Relaxed point defects in Cu2CdSnSe3S (Cm)

Each is one defect in a periodic cell, named by the atoms that it adds and removes. Nearby atoms may have rearranged, and its site needn't be the most stable one. Unless it was free, the lattice is the bulk crystal's, which may come from another functional.

One interstitial Co atom (Cd6CoCu12S6Se18Sn6, charge +3, atomic moments summing to 3.7 μB), loosely relaxed in r2SCAN:
49
Lattice="4.052 -8.1832 -5.6634 4.1202 -8.1832 5.6595 -8.1722 -8.1832 0.0039" pbc="T T T"
S -0.07 -12.277 -4.457
S 4.006 -8.225 -4.506
Cd -2.135 -16.403 -2.955
Cd 2.003 -12.284 -2.97
Cd -6.011 -12.464 -2.942
Sn -1.998 -12.291 -2.929
Sn 2.1 -8.252 -2.926
Se -6.138 -10.177 -1.433
Se -2.033 -18.447 -1.277
Se 2.074 -18.377 -1.343
Se 2.092 -14.362 -1.332
Se -2.022 -14.314 -1.338
Se 6.15 -14.227 -1.288
Se -2.065 -10.29 -1.328
Se 2.052 -10.237 -1.293
Se 2.049 -6.274 -1.271
Se -2.057 -6.185 -1.271
Cu -4.073 -13.975 -0.201
Cu 0.034 -14.464 -0.073
Cu -0.004 -1.947 -0.096
Cu 0.035 -22.658 -0.025
Cu 4.027 -18.512 0.044
Cu 0.042 -18.328 -0.038
Cu 4.111 -14.209 -0.007
Cu 4.084 -10.41 0
Cu -4.064 -10.342 0.026
Cu -0.026 -10.144 -0.035
Cu -0.021 -6.265 0.009
Cu -4.096 -6.027 0.026
Se 0 -12.318 1.045
Se 0.135 -20.496 1.087
S 0.031 -16.384 1.121
Se 4.214 -16.37 1.131
Se -4.053 -8.196 1.136
Se 0.067 -4.101 1.089
S -4.184 -12.265 1.213
S -0.103 -8.217 1.163
Se -3.984 -16.513 1.291
S 3.998 -12.272 1.344
Cd 2.07 -16.411 2.685
Sn -1.818 -16.239 2.708
Sn 1.894 -12.438 2.744
Cd -2.105 -12.251 2.681
Sn -6.125 -12.234 2.739
Co 4.059 -10.351 2.747
Sn -2.026 -8.186 2.723
Cd 1.863 -8.047 2.722
Se 2.064 -10.309 4.273
Se -1.981 -14.314 4.358

One interstitial Co atom (Cd6CoCu12S6Se18Sn6, charge +1, atomic moments summing to 2 μB), loosely relaxed in r2SCAN:
49
Lattice="4.052 -8.1832 -5.6634 4.1202 -8.1832 5.6595 -8.1722 -8.1832 0.0039" pbc="T T T"
S -0.062 -12.267 -4.456
S 3.968 -8.206 -4.486
Cd -2.098 -16.379 -3.079
Sn -2.001 -12.267 -2.947
Cd 2.001 -12.27 -2.945
Sn 2.076 -8.207 -2.901
Cd -1.93 -8.218 -2.788
Se -2.012 -18.412 -1.308
Se 2.087 -18.396 -1.348
Se 2.096 -14.376 -1.34
Se -2.008 -14.336 -1.34
Se 6.166 -14.232 -1.268
Se -2.003 -10.341 -1.254
Se 2.111 -10.208 -1.297
Se 2.121 -6.205 -1.301
Se -2.007 -6.078 -1.279
Se -6.109 -10.274 -1.22
Cu 0.034 -18.233 -0.06
Cu 0.031 -14.546 -0.077
Cu 4.101 -18.531 -0.013
Cu -3.994 -14.35 0.047
Cu 4.105 -14.211 0.003
Cu -4.061 -10.446 0.034
Cu 0.06 -10.175 0
Cu 0.055 -6.3 -0.034
Cu -4.054 -6.02 0.044
Cu 0.012 -22.591 0.057
Cu 4.16 -10.31 0.058
Cu -0.001 -1.996 0.052
Co -1.905 -16.426 0.433
Se 0.085 -20.423 1.139
Se 4.187 -16.386 1.147
Se 0.106 -12.354 1.115
Se -3.98 -8.237 1.09
Se 0.086 -4.162 1.135
S 0.131 -16.378 1.221
S -4.102 -12.376 1.202
S 4.052 -12.287 1.211
S -0.072 -8.226 1.175
Se 4.01 -8.234 1.291
Sn -6.056 -12.297 2.713
Cd -2.027 -12.305 2.691
Sn 2.109 -12.29 2.724
Cd 6.121 -12.312 2.718
Sn -2 -8.2 2.723
Cd 1.758 -8.166 2.906
Sn -2.041 -16.388 2.977
Se -1.982 -14.316 4.44
Se 2.109 -10.307 4.367

One interstitial Co atom (Cd6CoCu12S6Se18Sn6, charge -1, atomic moments summing to 1.9 μB), loosely relaxed in r2SCAN:
49
Lattice="4.052 -8.1832 -5.6634 4.1202 -8.1832 5.6595 -8.1722 -8.1832 0.0039" pbc="T T T"
S -3.839 -16.333 -4.54
S -0.097 -12.319 -4.445
Sn -2.043 -12.27 -2.936
Cd 1.977 -12.225 -2.921
Cd -1.981 -16.383 -2.795
Sn 2.074 -8.137 -2.706
Se 2.02 -18.403 -1.365
Se -6.146 -10.202 -1.407
Se -2.039 -18.502 -1.292
Se 6.16 -14.51 -1.296
Se 2.115 -14.365 -1.332
Se -2.027 -14.245 -1.288
Se -2.069 -10.267 -1.329
Se -2.074 -6.024 -1.311
Se 2.006 -10.214 -1.194
Se 1.99 -6.083 -1.163
Cu 0.07 -22.648 -0.096
Cu 0.058 -14.468 -0.052
Cu -4.145 -10.302 -0.052
Cu -0.032 -1.847 -0.075
Cu 4.004 -18.606 0.014
Cu -0.003 -18.339 -0.025
Cu -4.082 -14.163 0.019
Cu 4.092 -10.473 -0.012
Cu -0.079 -10.173 0.049
Cu -4.111 -6.032 -0.014
Cu 4.162 -14.422 0.058
Cu -0.104 -6.144 0.057
Co 6.364 -16.271 0.515
Se -3.973 -16.405 1.028
Se 0.085 -20.508 1.101
S 4.091 -12.419 1.126
Se 0.09 -12.339 1.102
S -4.145 -12.214 1.15
Se -4.025 -8.187 1.142
S -0.144 -8.168 1.119
Se -0.001 -3.972 1.12
Se 4.01 -16.501 1.24
S -0.052 -16.394 1.16
Cd 1.999 -8.175 2.458
Cd -2.062 -12.245 2.589
Sn -2 -16.352 2.683
Cd 6.102 -12.34 2.658
Sn -2.001 -8.185 2.733
Sn 2.079 -4.174 2.73
Cd 1.864 -16.288 2.837
Sn 2.15 -12.096 2.761
Se -1.959 -14.319 4.244
Se 1.99 -9.899 4.474

One interstitial Co atom (Cd6CoCu12S6Se18Sn6, charge -3), relaxed in r2SCAN:
49
Lattice="4.052 -8.1832 -5.6634 4.1202 -8.1832 5.6595 -8.1722 -8.1832 0.0039" pbc="T T T"
S -3.599 -16.33 -4.832
S -0.108 -12.307 -4.454
Sn -2.043 -12.275 -2.926
Cd 1.967 -12.142 -2.922
Cd -2.11 -16.453 -2.839
Sn 2.173 -8.191 -2.65
Se -6.078 -10.262 -1.508
Se 2.045 -18.393 -1.373
Se 2.055 -14.344 -1.363
Se -2.05 -10.239 -1.359
Se -2.067 -18.537 -1.322
Se -2.101 -14.287 -1.328
Se -2.076 -6.031 -1.334
Se 1.962 -10.243 -1.088
Se 1.926 -6.113 -1.124
Se 6.157 -14.713 -1.022
Cu 0.117 -22.52 -0.087
Cu -0.02 -18.311 -0.087
Cu -0.01 -14.505 -0.101
Cu -4.124 -10.224 -0.097
Cu 0.094 -1.947 -0.109
Cu 4.026 -18.573 0.032
Cu -4.135 -14.128 0.035
Cu 4.094 -10.462 0.013
Cu -4.109 -6.01 -0.05
Cu 4.016 -14.345 0.062
Cu -0.136 -10.185 0.105
Cu -0.161 -6.143 0.113
Co 6.512 -16.367 0.616
Se -4.001 -16.371 1.044
Se 0.087 -20.453 1.097
S -0.046 -16.398 1.149
Se 0.069 -12.397 1.065
S -4.157 -12.132 1.093
Se -4.053 -8.157 1.14
Se -0.027 -3.967 1.145
S 4.047 -12.403 1.165
S -0.129 -8.178 1.154
Se 4.089 -16.462 1.276
Cd -2.09 -12.196 2.503
Cd 6.082 -12.462 2.627
Cd 2 -8.15 2.561
Sn -1.997 -16.35 2.67
Sn -2.021 -8.175 2.717
Cd 1.938 -16.261 2.771
Sn 2.086 -12.011 2.8
Sn 2.096 -4.365 2.763
Se -1.933 -14.262 4.167
Se 2.064 -9.819 4.615

One interstitial Co atom (Cd6CoCu12S6Se18Sn6, charge -2, atomic moments summing to 1 μB), loosely relaxed in r2SCAN:
49
Lattice="4.052 -8.1832 -5.6634 4.1202 -8.1832 5.6595 -8.1722 -8.1832 0.0039" pbc="T T T"
S -3.694 -16.341 -4.588
S -0.113 -12.32 -4.462
Cd 1.979 -12.196 -2.965
Sn -2.046 -12.278 -2.936
Cd -1.949 -16.425 -2.752
Sn 2.13 -8.18 -2.706
Se -6.103 -10.225 -1.46
Se 2.016 -18.4 -1.375
Se 2.041 -14.341 -1.366
Se -2.047 -10.245 -1.373
Se -2.074 -18.53 -1.292
Se -2.081 -14.255 -1.302
Se -2.071 -6.067 -1.324
Se 1.972 -10.243 -1.177
Se 1.962 -6.108 -1.183
Se 6.1 -14.609 -1.064
Cu 0.095 -22.599 -0.07
Cu -0.025 -18.324 -0.061
Cu -0.002 -14.485 -0.077
Cu -4.112 -10.241 -0.099
Cu 0.074 -1.896 -0.075
Cu 3.973 -18.59 0.033
Cu -4.128 -14.147 0.026
Cu 4.064 -10.419 0.004
Cu -4.117 -6.025 -0.049
Cu 3.971 -14.307 0.096
Cu -0.109 -10.167 0.067
Cu -0.114 -6.16 0.077
Co 6.536 -16.357 0.52
Se 0.088 -20.482 1.095
Se -4.021 -16.368 1.069
S -0.04 -16.393 1.148
Se 0.071 -12.358 1.069
S -4.121 -12.155 1.08
Se -4.023 -8.166 1.138
S -0.109 -8.175 1.145
Se -0.008 -3.984 1.106
Se 4.089 -16.454 1.221
S 4.044 -12.352 1.163
Cd -2.078 -12.227 2.539
Cd 6.092 -12.383 2.633
Cd 1.986 -8.154 2.589
Sn -1.993 -16.355 2.664
Sn -1.997 -8.178 2.718
Sn 2.115 -4.289 2.731
Cd 1.942 -16.283 2.764
Sn 2.089 -12.087 2.796
Se -1.966 -14.301 4.208
Se 2.029 -9.92 4.576

One interstitial Co atom (Cd6CoCu12S6Se18Sn6, atomic moments summing to 1.1 μB), loosely relaxed in r2SCAN:
49
Lattice="4.052 -8.1832 -5.6634 4.1202 -8.1832 5.6595 -8.1722 -8.1832 0.0039" pbc="T T T"
S -3.899 -16.342 -4.474
S -0.098 -12.339 -4.443
Sn -2.042 -12.276 -2.93
Cd 1.98 -12.24 -2.931
Cd -1.933 -16.363 -2.801
Sn 2.071 -8.136 -2.766
Se 1.996 -18.397 -1.363
Se -6.149 -10.195 -1.374
Se -2.048 -18.497 -1.283
Se 2.099 -14.362 -1.331
Se 6.168 -14.353 -1.334
Se -2.028 -14.24 -1.267
Se -2.051 -10.26 -1.335
Se -2.04 -6.014 -1.317
Se 2.019 -10.188 -1.248
Se 2.014 -6.108 -1.221
Cu 0.054 -22.669 -0.078
Cu -4.126 -10.342 -0.056
Cu -0.048 -1.846 -0.074
Cu 3.954 -18.628 0.021
Cu -0.013 -18.332 -0.001
Cu 0.051 -14.451 -0.026
Cu 4.16 -14.378 0.018
Cu -4.101 -14.197 0.026
Cu 4.067 -10.436 0.003
Cu -0.049 -10.136 0.025
Cu -0.057 -6.178 0.045
Cu -4.089 -6.051 -0.03
Co 6.351 -16.294 0.462
Se 0.084 -20.504 1.11
Se -4.003 -16.409 1.077
S 4.067 -12.385 1.144
Se 0.094 -12.303 1.104
Se -4 -8.205 1.124
Se 0.038 -4.007 1.125
Se 4.029 -16.486 1.171
S -0.071 -16.384 1.168
S -4.157 -12.25 1.175
S -0.111 -8.165 1.152
Cd -2.058 -12.259 2.624
Cd 1.995 -8.168 2.564
Sn -2.011 -16.356 2.702
Sn -6.092 -12.278 2.715
Cd 6.106 -12.303 2.665
Sn 2.134 -12.151 2.728
Sn -1.994 -8.182 2.733
Cd 1.873 -16.293 2.808
Se -1.965 -14.332 4.273
Se 1.976 -10.062 4.447

One interstitial Co atom (Cd6CoCu12S6Se18Sn6, charge +2, atomic moments summing to 2.8 μB), loosely relaxed in r2SCAN:
49
Lattice="4.052 -8.1832 -5.6634 4.1202 -8.1832 5.6595 -8.1722 -8.1832 0.0039" pbc="T T T"
S -0.051 -12.292 -4.456
S 4.006 -8.24 -4.525
Cd -2.143 -16.408 -2.962
Cd 2.021 -12.28 -2.961
Cd -5.993 -12.458 -2.942
Sn -1.991 -12.303 -2.933
Sn 2.116 -8.256 -2.936
Se -6.117 -10.176 -1.443
Se -2.026 -18.455 -1.269
Se 2.089 -18.383 -1.335
Se 2.076 -14.362 -1.327
Se -2.045 -14.315 -1.334
Se 6.144 -14.214 -1.275
Se -2.05 -10.308 -1.318
Se 2.065 -10.222 -1.292
Se 2.011 -6.274 -1.287
Se -2.052 -6.211 -1.271
Cu -4.123 -13.923 -0.25
Cu 0.011 -14.459 -0.074
Cu -0.001 -1.954 -0.143
Cu 0.025 -22.661 -0.016
Cu 0.047 -18.317 -0.039
Cu 4.088 -14.207 0.003
Cu -4.074 -10.355 0.016
Cu 4.11 -10.383 0.018
Cu -0.013 -10.137 -0.041
Cu -0.045 -6.27 0.047
Cu -4.093 -6.042 0.026
Cu 4.019 -18.517 0.08
Se 0.141 -20.491 1.079
S 0.036 -16.38 1.128
Se 4.215 -16.373 1.128
Se -0.009 -12.319 1.058
Se -4.047 -8.215 1.149
Se 0.075 -4.098 1.084
S -4.182 -12.267 1.22
S -0.095 -8.227 1.181
Se -3.977 -16.44 1.285
S 3.995 -12.274 1.356
Cd 2.073 -16.439 2.684
Sn -1.812 -16.248 2.714
Sn 1.899 -12.475 2.74
Cd -2.106 -12.269 2.694
Sn -6.124 -12.237 2.742
Co 4.029 -10.259 2.689
Sn -2.017 -8.193 2.74
Cd 1.869 -8.035 2.737
Se 2.065 -10.332 4.231
Se -1.978 -14.326 4.37
